Relaxed surfaces of TeSnSb2Al4 (P-42m)

Miller indices refer to the conventional cell with roughly a = 6.2 Å, c = 6.2 Å. A slab's termination, or an adsorbate's site, needn't be the most stable one. Unless it was free, the lattice is the bulk crystal's, which may come from another functional.

A (110) slab (12 Al, 6 Sb, 3 Sn and 3 Te atoms), relaxed in r2SCAN with the first 8 atoms held:
24
Lattice="6.2455 0 0 0 8.7576 0 0 0 25.3235" pbc="T T F"
Al 1.577 4.379 11.519
Sb 3.123 2.189 11.615
Sb 3.123 6.568 11.615
Al 1.577 0 11.712
Sn 0 0 13.805
Al 4.668 2.093 13.805
Te 0 4.379 13.805
Al 4.668 6.665 13.805
Sb 3.304 2.174 7.012
Sb 3.304 6.584 7.012
Al 2.058 0 7.767
Al 2.001 4.379 7.793
Al 4.609 2.284 9.357
Sn 6.207 4.379 9.423
Al 4.609 6.474 9.357
Te 6.198 0 9.456
Al 1.585 0 15.924
Sb 3.083 2.235 15.979
Sb 3.083 6.523 15.979
Al 1.454 4.379 16.249
Al 5.16 2.42 17.626
Al 5.16 6.338 17.626
Te 0.048 0 18.17
Sn 0.34 4.379 18.725

A (001) slab (16 Al, 8 Sb, 4 Sn and 4 Te atoms), relaxed in r2SCAN:
32
Lattice="6.1926 0 0 0 12.3851 0 0 0 26.771" pbc="T T F"
Sn 3.378 10.039 6.851
Te 5.488 12.183 7.343
Al 1.436 10.902 8.652
Al 4.119 8.404 8.878
Al 4.348 1.62 8.976
Al 2.514 3.627 9.155
Sb 3.166 6.142 10.101
Sb 0.079 3.043 10.229
Sb 0.013 9.275 10.284
Sb 2.871 12.355 10.426
Al 1.651 7.723 11.734
Al 4.696 4.614 11.756
Al 4.519 10.745 11.801
Al 1.508 1.59 11.971
Te 0.11 6.154 13.329
Sn 3.162 3.086 13.367
Sn 3.03 9.278 13.404
Te 6.083 12.346 13.442
Al 4.685 7.783 14.8
Al 4.542 1.53 15.037
Al 1.673 4.552 14.97
Al 1.496 10.806 15.015
Sb 3.322 6.162 16.345
Sb 6.179 3.082 16.487
Sb 6.113 9.236 16.542
Sb 3.026 12.335 16.67
Al 3.678 9.819 17.616
Al 1.845 7.812 17.795
Al 2.073 2.212 17.893
Al 4.757 4.709 18.119
Te 0.705 5.991 19.428
Sn 2.815 3.847 19.92

A (101) slab (12 Al, 6 Sb, 3 Sn and 3 Te atoms), relaxed in r2SCAN with the first 8 atoms held:
24
Lattice="6.1926 0 0 0 8.7951 0 0 0 25.3704" pbc="T T F"
Al 4.576 2.333 11.537
Te 0 0.075 11.575
Sb 0 4.472 11.575
Al 4.576 6.612 11.612
Al 1.616 4.528 13.713
Al 1.616 0.057 13.833
Sb 3.096 2.292 13.773
Sn 3.096 6.69 13.773
Sb 0.233 0.036 6.897
Te 0.083 4.487 7.128
Al 5.008 2.136 7.722
Al 5.007 6.773 7.716
Al 1.519 0.096 9.277
Sn 3.023 2.248 9.366
Al 1.572 4.427 9.429
Sb 3.017 6.674 9.387
Sb 6.167 0.133 15.922
Te 6.172 4.47 15.892
Al 4.575 6.754 15.995
Al 4.471 2.242 16.166
Al 2.091 0.186 17.578
Al 2.154 4.387 17.618
Sb 3.251 6.691 18.301
Sn 3.388 2.275 18.621

A (113) slab (24 Al, 12 Sb, 6 Sn and 6 Te atoms), relaxed in r2SCAN with the first 16 atoms held:
48
Lattice="8.7576 0 0 4.3788 14.5455 0 0 0 24.2067" pbc="T T F"
Sn 4.379 2.682 10.9
Te 8.758 2.682 10.9
Sb 6.568 9.954 10.9
Sb 10.947 9.954 10.9
Al 8.758 5.423 11.343
Al 4.379 5.249 11.426
Al 6.472 12.595 11.356
Al 11.043 12.595 11.356
Sb 2.189 6 12.78
Sb 6.568 6 12.78
Sn 4.379 13.273 12.78
Te 8.758 13.273 12.78
Al 4.379 1.469 13.224
Al 6.665 8.641 13.236
Al 10.851 8.641 13.236
Al 8.758 1.295 13.306
Sn 3.627 10.391 6.763
Sb 5.846 3.274 6.949
Sb 2.92 3.257 6.96
Te 9.34 10.623 7.178
Al 4.297 12.646 8.022
Al 2.254 5.487 8.137
Al 6.508 5.498 8.131
Al 8.89 12.956 8.211
Sn 8.76 6.637 8.908
Sb 6.527 13.892 8.935
Te 4.381 6.82 9.115
Sb 11.064 14.096 9.062
Al 2.335 2.089 9.388
Al 6.452 2.22 9.417
Al 4.336 9.676 9.356
Al 8.792 9.273 9.497
Sb 2.196 2.14 14.578
Sb 6.542 2.128 14.585
Te 4.382 9.265 14.555
Sn 8.811 9.445 14.648
Al 2.303 4.801 15.231
Al 4.38 12.011 15.231
Al 6.368 4.754 15.277
Al 8.72 12 15.314
Al 1.281 0.104 15.986
Al 7.455 0.092 15.999
Al 7.724 7.562 16.072
Al 5.154 7.204 16.283
Te 8.726 5.175 16.557
Sb 6.562 12.38 16.807
Sb 10.919 12.358 16.77
Sn 4.246 4.914 17.073

A (101) slab (24 Al, 12 Sb, 6 Sn and 6 Te atoms), relaxed in r2SCAN:
48
Lattice="8.7951 0 0 0 12.3851 0 0 0 27.5917" pbc="T T F"
Sn 2.315 9.003 6.658
Sb 6.71 9.173 7.039
Al 0.231 10.181 7.673
Al 4.398 10.21 7.699
Sb 4.431 6.14 9.11
Al 2.364 7.863 9.169
Te 0.13 6.25 9.273
Al 6.594 7.725 9.327
Sb 4.497 0.006 9.353
Te 0.104 0.056 9.458
Al 2.36 1.391 9.993
Al 6.62 1.442 10.052
Al 4.512 4.882 11.383
Al 0.077 4.881 11.526
Sb 2.309 9.347 11.506
Sn 6.686 9.312 11.476
Al 4.533 10.822 11.631
Sb 2.299 3.355 11.677
Sn 6.686 3.421 11.703
Al 0.064 10.77 11.774
Al 6.772 7.944 13.72
Sb 0.1 0.132 13.798
Te 4.509 0.141 13.791
Al 6.758 1.761 13.79
Sb 0.125 6.324 13.793
Te 4.511 6.334 13.8
Al 2.261 7.953 13.802
Al 2.248 1.751 13.871
Al 0.161 4.578 15.817
Sb 6.721 9.547 15.915
Sn 2.333 9.613 15.889
Al 4.487 4.63 15.961
Sn 2.334 3.12 16.116
Sb 6.711 3.154 16.085
Al 0.147 11.073 16.066
Al 4.508 11.075 16.209
Al 2.4 7.635 17.539
Al 6.66 7.583 17.599
Te 0.12 6.248 18.134
Sb 4.523 6.199 18.238
Te 0.095 0.058 18.319
Al 2.425 1.532 18.265
Al 6.655 1.67 18.422
Sb 4.589 12.332 18.482
Al 4.622 4.018 19.893
Al 8.789 3.989 19.918
Sb 2.31 2.981 20.553
Sn 6.705 2.81 20.933
